Relaxed structures from a DFT study of these cases:
- a Si dangling bond (backed by two O and one Ge) with added F near the interface of SiO2 on Ge(001)
- a Si dangling bond (backed by two O and one Ge) near the interface of SiO2 on Ge(001)

They can include metastable forms and reference structures, such as a clean host or a free molecule. Learned potentials proposed many of the starting structures, and made any amorphous part.

A periodic cell (FGe96H4O71Si30, charge -1), relaxed in r2SCAN:
202
Lattice="11.3532 0 0 0 11.3532 0 -0.0758 -0.4005 28.642" pbc="T T T"
O 11.343 5.694 0.354
O 5.649 11.219 0.358
Ge 9.82 10.11 0.655
Ge 6.941 6.861 0.795
Ge 10.276 4.377 0.88
Ge 3.647 3.692 1.041
Ge 4.513 10.048 1.038
Ge 6.699 1.115 1.053
Ge 2.004 1.848 1.095
Ge 1.137 6.789 1.15
Ge 8.434 5.463 2.153
Ge 11.171 8.576 2.161
Ge 0.058 2.739 2.29
Ge 5.658 8.337 2.302
Ge 8.44 11.276 2.287
Ge 5.462 2.731 2.36
Ge 2.711 5.463 2.43
Ge 2.86 11.295 2.361
Ge 9.814 7.019 3.584
Ge 1.335 9.846 3.643
Ge 9.907 1.332 3.662
Ge 7.031 4.11 3.657
Ge 4.193 6.945 3.703
Ge 7.093 9.769 3.72
Ge 4.227 1.267 3.875
Ge 1.319 4.114 3.88
Ge 8.457 2.71 5.092
Ge 5.638 5.541 5.103
Ge 11.226 5.628 5.111
Ge 2.74 8.394 5.073
Ge 8.475 8.358 5.141
Ge 11.304 11.252 5.109
Ge 2.778 2.694 5.233
Ge 5.679 11.182 5.176
Ge 9.836 4.173 6.518
Ge 1.345 6.987 6.542
Ge 4.175 9.784 6.523
Ge 9.897 9.805 6.538
Ge 1.339 1.284 6.597
Ge 7.073 1.292 6.562
Ge 4.228 4.141 6.556
Ge 7.029 6.959 6.552
Ge 11.258 2.749 7.942
Ge 5.598 8.384 7.944
Ge 5.63 2.713 7.985
Ge 2.784 5.553 7.961
Ge 8.449 5.556 7.982
Ge 11.3 8.403 7.979
Ge 2.769 11.196 7.972
Ge 8.478 11.216 7.957
Ge 4.202 1.248 9.379
Ge 9.882 1.304 9.357
Ge 1.334 4.135 9.377
F 4.183 4.113 9.417
Ge 7.066 4.128 9.404
Ge 4.196 6.991 9.379
Ge 9.865 6.982 9.403
Ge 1.345 9.821 9.416
Ge 7.03 9.793 9.357
Ge 11.29 -0.066 10.806
Ge 2.81 2.723 10.773
Ge 8.482 2.695 10.792
Ge 5.58 5.516 10.781
Ge 11.287 5.545 10.806
Ge 2.8 8.412 10.789
Ge 8.421 8.399 10.813
Ge 5.611 11.184 10.794
Ge 1.375 1.315 12.248
Ge 7.043 1.264 12.186
Ge 9.898 4.083 12.229
Ge 1.392 6.987 12.183
Ge 6.987 6.965 12.22
Ge 9.825 9.888 12.177
Ge 4.215 4.096 12.252
Ge 4.193 9.8 12.262
Ge 11.302 8.497 13.492
Ge 5.658 2.649 13.628
Ge 2.803 5.541 13.609
Ge 8.445 5.521 13.561
Ge 2.74 -0.154 13.676
Ge 8.407 -0.109 13.697
Ge 11.299 2.684 13.716
Ge 5.583 8.377 13.704
Ge 9.927 6.996 14.804
Ge 4.183 1.272 15.047
Ge 7.093 4.071 15.012
Ge 1.334 4.223 15.073
Ge 4.139 6.964 15.121
Ge 1.344 9.759 15.111
Ge 6.977 9.798 15.143
Ge 9.845 1.277 15.167
Ge 0.376 6.191 16.207
Ge 3.049 3.017 16.299
Ge 5.49 5.306 16.338
Ge 8.701 8.469 16.263
Ge 8.801 3.067 16.448
Ge 2.232 7.861 16.369
Ge 5.532 -0.11 16.534
Ge 11.015 10.914 16.505
H 9.891 4.122 16.627
O 4.227 4.2 16.916
O 9.957 9.546 16.859
O 6.631 0.989 17.388
O 2.442 2.337 17.838
O 6.47 5.684 17.791
O 10.85 6.069 17.767
O 8.265 7.669 17.773
H 2.503 8.2 17.833
O 4.591 10.442 17.842
O 8.374 2.716 18.148
O 5.691 8.088 18.139
O 11.294 -0.004 18.22
Si 6.936 7.087 18.456
Si 7.04 1.943 18.628
O 1.264 4.518 18.737
Si 5.164 9.388 18.935
O 5.872 2.984 18.996
Si 2.208 3.275 19.124
Si 0.139 5.591 19.164
O 8.945 10.601 19.34
Si 10.55 10.741 19.526
O 3.555 3.924 19.709
O 6.407 9.996 19.747
O 0.816 6.868 19.901
O 11.059 9.251 19.894
O 7.268 1.108 19.99
O 4.05 8.9 19.985
Si 5.075 3.744 20.15
O 10.385 4.901 20.103
O 7.268 7.022 20.064
Si 7.631 10.909 20.217
O 1.571 2.416 20.34
O 5.595 5.222 20.462
O 10.848 0.366 20.784
Si 0.493 8.187 20.779
O 9.548 2.624 21.217
Si 6.879 5.88 21.153
Si 9.569 4.239 21.319
O 8.061 4.79 21.28
O 1.855 8.882 21.322
Si 3.395 8.4 21.363
O 3.369 6.774 21.479
O 5.147 2.983 21.582
O 1.665 4.553 21.845
O 7.872 10.637 21.786
Si 10.44 1.449 21.901
Si 1.609 2.906 21.887
O 11.053 7.68 22.107
Si 2.666 5.693 22.471
O 0.362 2.172 22.582
O 4.182 9.073 22.61
O 2.891 2.426 22.73
O 10.305 4.614 22.718
O 6.476 6.383 22.652
Si 4.258 3.271 22.905
O 9.663 0.682 23.098
Si 8.178 0.065 23.168
O 3.866 4.832 23.153
O 7.164 1.304 23.387
O 1.767 6.583 23.485
O 4.854 0.139 23.564
Si 0.361 7.406 23.567
Si 4.343 10.004 23.926
O 8.325 5.355 24.138
Si 5.792 1.272 24.233
O 5.082 2.717 24.158
Si 9.91 5.151 24.185
Si 7.051 6.319 24.177
O 0.616 8.845 24.241
O 7.958 10.37 24.375
O 10.684 6.543 24.454
O 7.524 7.807 24.56
O 2.898 10.184 24.611
O 5.481 9.387 24.911
Si 7.083 9.244 25.136
Si 1.62 9.5 25.31
O 10.222 4.127 25.4
O 6.121 5.717 25.382
O 6.096 0.999 25.804
O 8.302 2.433 26.055
O 0.789 10.577 26.196
O 2.193 8.315 26.252
Si 9.205 3.679 26.583
H 9.657 7.972 26.621
O 7.492 9.291 26.709
Si 6.885 2.046 26.761
O 6.014 3.43 26.841
Si 6.533 4.972 26.788
O 8.165 4.905 26.92
Si 8.651 8.516 27.56
Si 2.44 8.356 27.845
Si 0.799 10.859 27.799
O 9.951 3.233 27.933
O 1.665 0.843 28.063
O 5.932 5.746 28.083
O 7.227 1.458 28.208
H 3.917 3.643 28.244
O 3.944 8.823 28.181
O 2.084 6.915 28.439
O 10.729 -0.326 28.541
O 8.066 7.375 28.52
O 1.452 9.508 28.471

A periodic cell (FGe96H4O71Si30, charge +1), relaxed in r2SCAN:
202
Lattice="11.3532 0 0 0 11.3532 0 -0.0758 -0.4005 28.642" pbc="T T T"
O 11.305 5.723 0.348
O 5.629 11.231 0.343
Ge 9.805 10.14 0.6
Ge 6.918 6.88 0.782
Ge 10.248 4.398 0.863
Ge 6.68 1.131 1.022
Ge 3.613 3.722 0.999
Ge 4.49 10.062 1.013
Ge 1.979 1.876 1.056
Ge 1.11 6.818 1.119
Ge 8.408 5.482 2.136
Ge 11.147 8.609 2.118
Ge 8.419 11.288 2.248
Ge 2.839 -0.029 2.325
Ge 0.035 2.759 2.265
Ge 5.426 2.751 2.311
Ge 5.635 8.356 2.287
Ge 2.683 5.489 2.397
Ge 9.794 7.052 3.546
Ge 9.875 1.351 3.624
Ge 6.976 4.134 3.611
Ge 1.307 9.882 3.596
Ge 4.165 6.964 3.676
Ge 7.076 9.794 3.694
Ge 4.209 1.29 3.843
Ge 1.302 4.136 3.849
Ge 8.394 2.731 5.025
Ge 2.73 8.45 5.019
Ge 5.612 5.566 5.084
Ge 11.198 5.648 5.067
Ge 8.461 8.384 5.11
Ge 11.278 11.276 5.07
Ge 2.759 2.714 5.201
Ge 5.653 11.203 5.154
Ge 9.746 4.208 6.432
Ge 7.06 1.306 6.537
Ge 4.209 4.145 6.54
Ge 7.006 6.991 6.514
Ge 1.31 7.062 6.464
Ge 4.153 9.809 6.513
Ge 9.879 9.836 6.504
Ge 1.323 1.307 6.554
Ge 11.155 2.754 7.813
Ge 8.403 5.586 7.949
Ge 2.796 5.662 7.855
Ge 5.585 8.393 7.928
Ge 5.64 2.736 7.964
Ge 11.279 8.441 7.956
Ge 2.735 11.22 7.958
Ge 8.476 11.24 7.951
Ge 0.991 4.51 9.007
Ge 4.261 1.218 9.341
Ge 7.023 9.805 9.345
Ge 9.887 1.331 9.358
Ge 7.054 4.14 9.396
Ge 4.201 6.981 9.383
Ge 9.789 7.058 9.366
Ge 1.354 9.816 9.408
F 1.828 3.381 10.297
Ge 11.309 -0.073 10.795
Ge 8.469 2.695 10.789
Ge 5.625 5.541 10.799
Ge 11.194 5.67 10.803
Ge 2.807 8.405 10.789
Ge 8.4 8.441 10.824
Ge 5.646 11.177 10.821
Ge 3.138 2.322 11.179
Ge 7.089 1.244 12.212
Ge 9.928 4.06 12.196
Ge 1.413 6.985 12.182
Ge 9.857 9.881 12.201
Ge 4.343 4.096 12.32
Ge 7.026 6.961 12.251
Ge 4.221 9.765 12.268
Ge 1.383 1.139 12.404
Ge -0.012 8.486 13.522
Ge 2.809 5.505 13.598
Ge 8.494 5.488 13.568
Ge 8.44 -0.132 13.726
Ge 5.758 2.625 13.699
Ge -0.022 2.675 13.723
Ge 5.601 8.353 13.726
Ge 2.802 11.08 13.791
Ge 9.95 6.984 14.813
Ge 4.226 1.251 15.074
Ge 7.172 4.061 15.069
Ge 1.36 4.195 15.084
Ge 4.153 6.923 15.121
Ge 9.878 1.26 15.184
Ge 1.372 9.691 15.203
Ge 6.997 9.779 15.164
Ge 0.383 6.152 16.224
Ge 3.069 2.986 16.315
Ge 5.523 5.287 16.347
Ge 8.719 8.447 16.279
Ge 2.259 7.781 16.419
Ge 8.868 3.046 16.505
Ge 11.04 10.9 16.539
Ge 5.572 -0.117 16.566
H 9.978 4.077 16.682
O 9.975 9.531 16.847
O 4.256 4.174 16.888
O 6.675 0.992 17.388
O 2.444 2.317 17.837
O 6.483 5.678 17.793
O 10.839 6.019 17.758
O 8.292 7.639 17.775
O 4.613 10.433 17.843
H 2.567 8.089 17.879
O 5.722 8.091 18.119
O 11.294 0.003 18.235
O 8.41 2.693 18.184
Si 6.952 7.08 18.466
Si 7.058 1.935 18.654
O 1.257 4.491 18.723
Si 5.182 9.373 18.943
O 5.892 2.986 18.988
Si 2.214 3.26 19.131
Si 0.136 5.561 19.17
O 8.947 10.607 19.34
Si 10.551 10.737 19.548
O 3.569 3.928 19.664
O 6.419 9.981 19.756
O 0.808 6.857 19.87
O 11.056 9.239 19.873
O 7.257 1.093 20.009
O 4.055 8.871 19.963
Si 5.079 3.745 20.14
O 10.383 4.874 20.104
O 7.279 7.017 20.067
Si 7.638 10.897 20.236
O 1.597 2.401 20.349
O 5.6 5.224 20.443
O 10.855 0.355 20.801
Si 0.492 8.174 20.76
O 9.544 2.607 21.231
Si 6.88 5.87 21.154
Si 9.565 4.222 21.329
O 8.058 4.777 21.275
O 1.853 8.875 21.29
Si 3.393 8.393 21.352
O 3.367 6.769 21.473
O 5.133 2.986 21.569
O 1.674 4.547 21.832
O 7.891 10.621 21.799
Si 10.446 1.44 21.921
Si 1.618 2.9 21.897
O 11.053 7.665 22.085
Si 2.665 5.692 22.471
O 0.367 2.172 22.587
O 6.468 6.373 22.646
O 4.175 9.086 22.588
O 2.896 2.428 22.748
O 10.301 4.61 22.722
Si 4.261 3.278 22.906
O 9.676 0.669 23.118
Si 8.188 0.057 23.181
O 3.869 4.838 23.154
O 7.175 1.298 23.384
O 4.855 0.15 23.549
O 1.759 6.581 23.479
Si 0.355 7.407 23.552
Si 4.332 10.018 23.904
O 5.106 2.731 24.147
O 8.317 5.354 24.142
Si 5.797 1.276 24.22
Si 9.905 5.16 24.183
Si 7.041 6.316 24.17
O 0.606 8.854 24.213
O 10.672 6.557 24.445
O 7.954 10.369 24.392
O 7.506 7.806 24.549
O 2.885 10.203 24.584
O 5.461 9.393 24.896
Si 7.059 9.241 25.124
Si 1.608 9.517 25.276
O 10.22 4.151 25.411
O 6.109 5.717 25.377
O 6.088 1.008 25.798
O 8.286 2.459 26.044
O 2.181 8.336 26.229
O 0.772 10.59 26.17
Si 9.19 3.699 26.576
H 9.62 7.926 26.61
Si 6.873 2.061 26.747
O 7.454 9.268 26.706
Si 6.52 4.982 26.782
O 6 3.442 26.861
O 8.152 4.924 26.935
Si 8.626 8.507 27.537
Si 2.422 8.375 27.816
Si 0.789 10.879 27.766
O 9.927 3.238 27.933
O 1.654 0.866 28.034
O 5.918 5.775 28.073
O 7.229 1.466 28.194
H 3.892 3.685 28.21
O 3.929 8.825 28.172
O 2.058 6.934 28.416
O 10.728 -0.293 28.53
O 1.443 9.533 28.453
O 8.067 7.425 28.583

A periodic cell (FGe96H4O71Si30, net moment 1 μB), relaxed in r2SCAN:
202
Lattice="11.3532 0 0 0 11.3532 0 -0.0758 -0.4005 28.642" pbc="T T T"
O 11.341 5.687 0.356
O 5.64 11.214 0.359
Ge 9.829 10.114 0.623
Ge 6.938 6.861 0.794
Ge 10.272 4.372 0.875
Ge 6.699 1.109 1.038
Ge 3.65 3.688 1.026
Ge 4.509 10.04 1.036
Ge 2.004 1.845 1.084
Ge 1.138 6.788 1.13
Ge 11.17 8.577 2.142
Ge 8.433 5.465 2.159
Ge 0.057 2.733 2.289
Ge 5.658 8.332 2.312
Ge 8.445 11.268 2.266
Ge 5.463 2.728 2.35
Ge 2.716 5.462 2.413
Ge 2.854 11.292 2.361
Ge 9.896 1.328 3.647
Ge 9.819 7.028 3.571
Ge 1.331 9.834 3.63
Ge 7.021 4.11 3.65
Ge 4.191 6.933 3.698
Ge 7.101 9.775 3.706
Ge 4.227 1.27 3.864
Ge 1.323 4.119 3.865
Ge 8.459 2.725 5.086
Ge 5.634 5.536 5.12
Ge 11.215 5.619 5.105
Ge 2.755 8.396 5.069
Ge 8.482 8.365 5.14
Ge 11.303 11.251 5.091
Ge 2.773 2.692 5.232
Ge 5.669 11.172 5.171
Ge 7.077 1.286 6.533
Ge 9.842 4.167 6.523
Ge 1.339 6.994 6.515
Ge 7.037 6.962 6.541
Ge 4.172 9.786 6.53
Ge 9.902 9.812 6.531
Ge 1.334 1.277 6.57
Ge 4.22 4.134 6.576
Ge 5.603 8.373 7.941
Ge 5.657 2.701 7.979
Ge 11.278 2.744 7.952
Ge 2.773 5.581 7.954
Ge 8.441 5.557 7.978
Ge 11.301 8.392 7.986
Ge 2.767 11.214 7.979
Ge 8.467 11.22 7.966
Ge 4.23 1.273 9.374
Ge 9.857 1.316 9.353
Ge 7.043 4.143 9.402
Ge 1.361 4.165 9.371
Ge 4.21 6.969 9.376
Ge 9.857 6.978 9.399
Ge 1.356 9.8 9.406
Ge 7.023 9.788 9.354
F 1.378 1.323 9.474
Ge 5.63 -0.15 10.805
Ge 11.312 -0.043 10.782
Ge 2.74 2.656 10.774
Ge 8.457 2.696 10.8
Ge 5.603 5.541 10.82
Ge 11.306 5.566 10.812
Ge 2.798 8.388 10.794
Ge 8.43 8.409 10.823
Ge 7.053 1.262 12.208
Ge 4.194 4.08 12.191
Ge 9.909 4.083 12.209
Ge 1.387 6.998 12.204
Ge 7.002 6.982 12.23
Ge 4.187 9.81 12.243
Ge 9.833 9.911 12.171
Ge 1.355 1.298 12.31
Ge 11.293 8.512 13.513
Ge 5.651 2.667 13.617
Ge 2.813 5.534 13.598
Ge 8.455 5.513 13.565
Ge 2.756 -0.155 13.713
Ge 8.414 -0.118 13.722
Ge 11.289 2.696 13.749
Ge 5.571 8.386 13.706
Ge 9.93 6.993 14.809
Ge 7.091 4.07 15.007
Ge 4.202 1.283 15.055
Ge 1.342 4.231 15.074
Ge 4.133 6.963 15.114
Ge 1.346 9.762 15.13
Ge 6.974 9.795 15.148
Ge 9.836 1.283 15.187
Ge 0.379 6.192 16.22
Ge 3.053 3.019 16.312
Ge 5.494 5.314 16.34
Ge 8.702 8.465 16.275
Ge 2.236 7.862 16.381
Ge 8.793 3.077 16.466
Ge 11.015 10.923 16.526
Ge 5.544 -0.104 16.55
H 9.878 4.141 16.629
O 9.956 9.551 16.848
O 4.229 4.21 16.911
O 6.658 0.983 17.393
O 2.444 2.336 17.842
O 6.478 5.69 17.784
O 10.847 6.061 17.768
O 8.277 7.667 17.783
H 2.527 8.193 17.842
O 4.597 10.444 17.842
O 5.705 8.097 18.136
O 11.291 0 18.234
O 8.364 2.737 18.162
Si 6.942 7.089 18.464
Si 7.039 1.944 18.641
O 1.252 4.507 18.733
Si 5.169 9.39 18.941
O 5.852 2.969 18.989
Si 2.204 3.273 19.133
Si 0.136 5.584 19.171
O 8.945 10.602 19.346
Si 10.55 10.738 19.543
O 3.55 3.935 19.702
O 6.405 10.004 19.755
O 0.817 6.864 19.895
O 11.059 9.245 19.887
O 7.273 1.111 20
O 4.048 8.893 19.975
Si 5.068 3.743 20.147
O 10.379 4.898 20.106
O 7.272 7.018 20.068
Si 7.633 10.911 20.228
O 1.576 2.411 20.348
O 5.601 5.218 20.445
O 10.852 0.357 20.8
Si 0.494 8.183 20.776
O 9.553 2.617 21.221
Si 6.879 5.87 21.153
Si 9.567 4.232 21.324
O 8.058 4.779 21.281
O 1.855 8.88 21.316
Si 3.396 8.398 21.36
O 3.37 6.772 21.476
O 5.14 2.987 21.579
O 1.667 4.552 21.844
O 7.877 10.636 21.794
Si 10.444 1.445 21.914
Si 1.611 2.905 21.896
O 11.052 7.676 22.102
Si 2.666 5.694 22.472
O 0.365 2.171 22.592
O 6.469 6.37 22.65
O 4.185 9.076 22.6
O 2.893 2.428 22.74
O 10.302 4.611 22.722
Si 4.258 3.276 22.909
O 9.668 0.679 23.111
Si 8.182 0.065 23.177
O 3.867 4.836 23.155
O 7.171 1.307 23.39
O 1.766 6.585 23.484
O 4.859 0.144 23.553
Si 0.36 7.405 23.564
Si 4.341 10.012 23.913
O 8.323 5.356 24.144
Si 5.794 1.276 24.227
O 5.091 2.724 24.156
Si 9.909 5.153 24.186
Si 7.046 6.316 24.173
O 0.613 8.846 24.237
O 7.955 10.372 24.385
O 10.682 6.545 24.454
O 7.512 7.808 24.547
O 2.893 10.197 24.59
O 5.472 9.394 24.909
Si 7.072 9.242 25.13
Si 1.623 9.508 25.294
O 10.222 4.135 25.407
O 6.119 5.717 25.384
O 6.09 1.002 25.802
O 8.296 2.441 26.052
O 2.209 8.328 26.238
O 0.791 10.581 26.187
Si 9.2 3.684 26.581
H 9.635 7.927 26.612
O 7.479 9.273 26.707
Si 6.879 2.049 26.755
Si 6.532 4.974 26.787
O 6.011 3.434 26.854
O 8.163 4.91 26.931
Si 8.644 8.503 27.547
Si 2.442 8.356 27.829
Si 0.808 10.862 27.786
O 9.941 3.228 27.935
O 1.676 0.846 28.055
O 5.933 5.756 28.083
O 7.226 1.454 28.201
H 3.922 3.64 28.232
O 3.948 8.802 28.19
O 2.068 6.913 28.412
O 10.743 -0.317 28.54
O 1.461 9.512 28.462
O 8.069 7.403 28.563

A periodic cell (FGe96H4O71Si30, net moment 1 μB), relaxed in r2SCAN:
202
Lattice="11.3532 0 0 0 11.3532 0 -0.0758 -0.4005 28.642" pbc="T T T"
O 11.345 5.691 0.355
O 5.644 11.218 0.355
Ge 9.827 10.112 0.628
Ge 6.933 6.859 0.791
Ge 10.276 4.375 0.87
Ge 6.701 1.111 1.04
Ge 3.654 3.694 1.028
Ge 4.511 10.044 1.026
Ge 2.008 1.85 1.082
Ge 1.14 6.789 1.139
Ge 8.434 5.464 2.151
Ge 11.168 8.577 2.15
Ge 0.058 2.734 2.284
Ge 5.652 8.332 2.303
Ge 8.443 11.265 2.273
Ge 5.465 2.73 2.354
Ge 2.716 5.461 2.422
Ge 2.857 11.293 2.355
Ge 9.903 1.328 3.647
Ge 7.032 4.11 3.647
Ge 9.812 7.022 3.572
Ge 1.332 9.845 3.631
Ge 4.188 6.945 3.698
Ge 7.091 9.768 3.705
Ge 4.225 1.266 3.863
Ge 1.317 4.116 3.866
Ge 8.458 2.708 5.087
Ge 5.636 5.539 5.102
Ge 11.223 5.63 5.106
Ge 2.736 8.396 5.072
Ge 8.474 8.359 5.139
Ge 11.304 11.252 5.105
Ge 2.777 2.696 5.229
Ge 5.679 11.182 5.173
Ge 4.227 4.139 6.548
Ge 9.837 4.171 6.508
Ge 1.343 6.986 6.534
Ge 7.03 6.957 6.543
Ge 4.176 9.783 6.514
Ge 9.897 9.806 6.528
Ge 1.34 1.284 6.587
Ge 7.071 1.292 6.552
Ge 11.258 2.748 7.944
Ge 5.599 8.383 7.947
Ge 5.63 2.712 7.987
Ge 2.783 5.553 7.963
Ge 8.451 5.554 7.984
Ge 11.298 8.403 7.981
Ge 2.772 11.195 7.973
Ge 8.478 11.217 7.959
Ge 4.202 1.249 9.375
Ge 9.883 1.303 9.353
Ge 1.336 4.134 9.372
F 4.184 4.111 9.424
Ge 7.066 4.128 9.399
Ge 4.197 6.989 9.374
Ge 9.864 6.984 9.398
Ge 1.345 9.822 9.409
Ge 7.031 9.794 9.353
Ge 11.29 -0.067 10.814
Ge 2.81 2.723 10.783
Ge 8.483 2.696 10.799
Ge 5.581 5.516 10.789
Ge 11.289 5.547 10.811
Ge 2.8 8.411 10.794
Ge 8.421 8.399 10.823
Ge 5.611 11.185 10.805
Ge 1.375 1.314 12.25
Ge 7.046 1.264 12.187
Ge 9.902 4.085 12.228
Ge 1.393 6.987 12.183
Ge 6.985 6.966 12.223
Ge 9.823 9.889 12.18
Ge 4.218 4.095 12.255
Ge 4.191 9.799 12.262
Ge 11.303 8.497 13.505
Ge 5.659 2.647 13.642
Ge 2.805 5.541 13.619
Ge 8.446 5.52 13.571
Ge 2.74 -0.154 13.688
Ge 8.408 -0.108 13.711
Ge 11.299 2.684 13.726
Ge 5.583 8.378 13.715
Ge 9.929 6.993 14.809
Ge 7.098 4.067 15.017
Ge 4.185 1.268 15.052
Ge 1.333 4.225 15.076
Ge 4.138 6.965 15.127
Ge 1.347 9.758 15.12
Ge 6.976 9.8 15.148
Ge 9.844 1.282 15.174
Ge 0.375 6.19 16.221
Ge 3.049 3.015 16.31
Ge 5.495 5.307 16.346
Ge 8.701 8.467 16.273
Ge 2.235 7.863 16.383
Ge 5.533 -0.109 16.549
Ge 8.804 3.071 16.466
Ge 11.016 10.919 16.518
H 9.895 4.126 16.64
O 9.958 9.549 16.85
O 4.231 4.198 16.91
O 6.634 0.998 17.384
O 2.438 2.336 17.841
O 6.481 5.682 17.789
O 10.843 6.062 17.769
O 8.271 7.668 17.778
H 2.514 8.203 17.845
O 4.594 10.437 17.845
O 5.696 8.085 18.134
O 11.294 0.001 18.224
O 8.373 2.717 18.159
Si 6.94 7.085 18.462
Si 7.035 1.944 18.637
O 1.251 4.508 18.734
Si 5.168 9.381 18.94
O 5.867 2.985 18.996
Si 2.204 3.274 19.132
Si 0.134 5.585 19.171
O 8.947 10.607 19.339
Si 10.552 10.742 19.535
O 3.552 3.934 19.695
O 6.414 9.989 19.745
O 0.814 6.866 19.895
O 11.061 9.249 19.884
O 7.259 1.102 19.992
O 4.052 8.891 19.982
Si 5.068 3.749 20.15
O 10.376 4.898 20.104
O 7.272 7.019 20.066
Si 7.633 10.905 20.221
O 1.579 2.412 20.348
O 5.593 5.226 20.454
O 10.852 0.364 20.79
Si 0.493 8.186 20.774
O 9.546 2.619 21.219
Si 6.876 5.875 21.155
Si 9.563 4.234 21.323
O 8.054 4.782 21.28
O 1.854 8.882 21.315
Si 3.394 8.398 21.364
O 3.367 6.772 21.48
O 5.135 2.989 21.58
O 1.666 4.552 21.843
O 7.875 10.634 21.788
Si 10.441 1.448 21.908
Si 1.61 2.905 21.896
O 11.049 7.681 22.1
Si 2.662 5.694 22.475
O 0.36 2.174 22.588
O 4.181 9.075 22.607
O 2.889 2.429 22.744
O 10.3 4.613 22.719
O 6.47 6.38 22.651
Si 4.255 3.276 22.911
O 9.665 0.678 23.104
Si 8.179 0.063 23.17
O 3.863 4.837 23.16
O 7.166 1.303 23.386
O 1.76 6.585 23.485
O 4.853 0.143 23.56
Si 0.355 7.408 23.562
Si 4.34 10.009 23.921
O 8.319 5.353 24.142
Si 5.792 1.274 24.228
O 5.089 2.723 24.157
Si 9.906 5.155 24.183
Si 7.045 6.317 24.175
O 0.609 8.849 24.235
O 7.956 10.369 24.378
O 10.674 6.55 24.45
O 7.516 7.804 24.558
O 2.894 10.19 24.604
O 5.475 9.391 24.91
Si 7.075 9.243 25.131
Si 1.617 9.504 25.299
O 10.222 4.138 25.404
O 6.115 5.715 25.382
O 6.094 1 25.803
O 8.297 2.441 26.051
O 2.191 8.319 26.243
O 0.785 10.578 26.191
Si 9.201 3.686 26.578
H 9.636 7.924 26.617
O 7.486 9.284 26.707
Si 6.882 2.049 26.755
Si 6.53 4.973 26.785
O 6.011 3.432 26.852
O 8.162 4.911 26.93
Si 8.644 8.505 27.548
Si 2.44 8.358 27.832
Si 0.805 10.862 27.79
O 9.946 3.232 27.93
O 1.673 0.847 28.055
O 5.929 5.755 28.08
O 7.23 1.457 28.203
H 3.925 3.649 28.235
O 3.947 8.816 28.175
O 2.081 6.917 28.431
O 10.741 -0.317 28.547
O 1.459 9.513 28.467
O 8.059 7.409 28.562
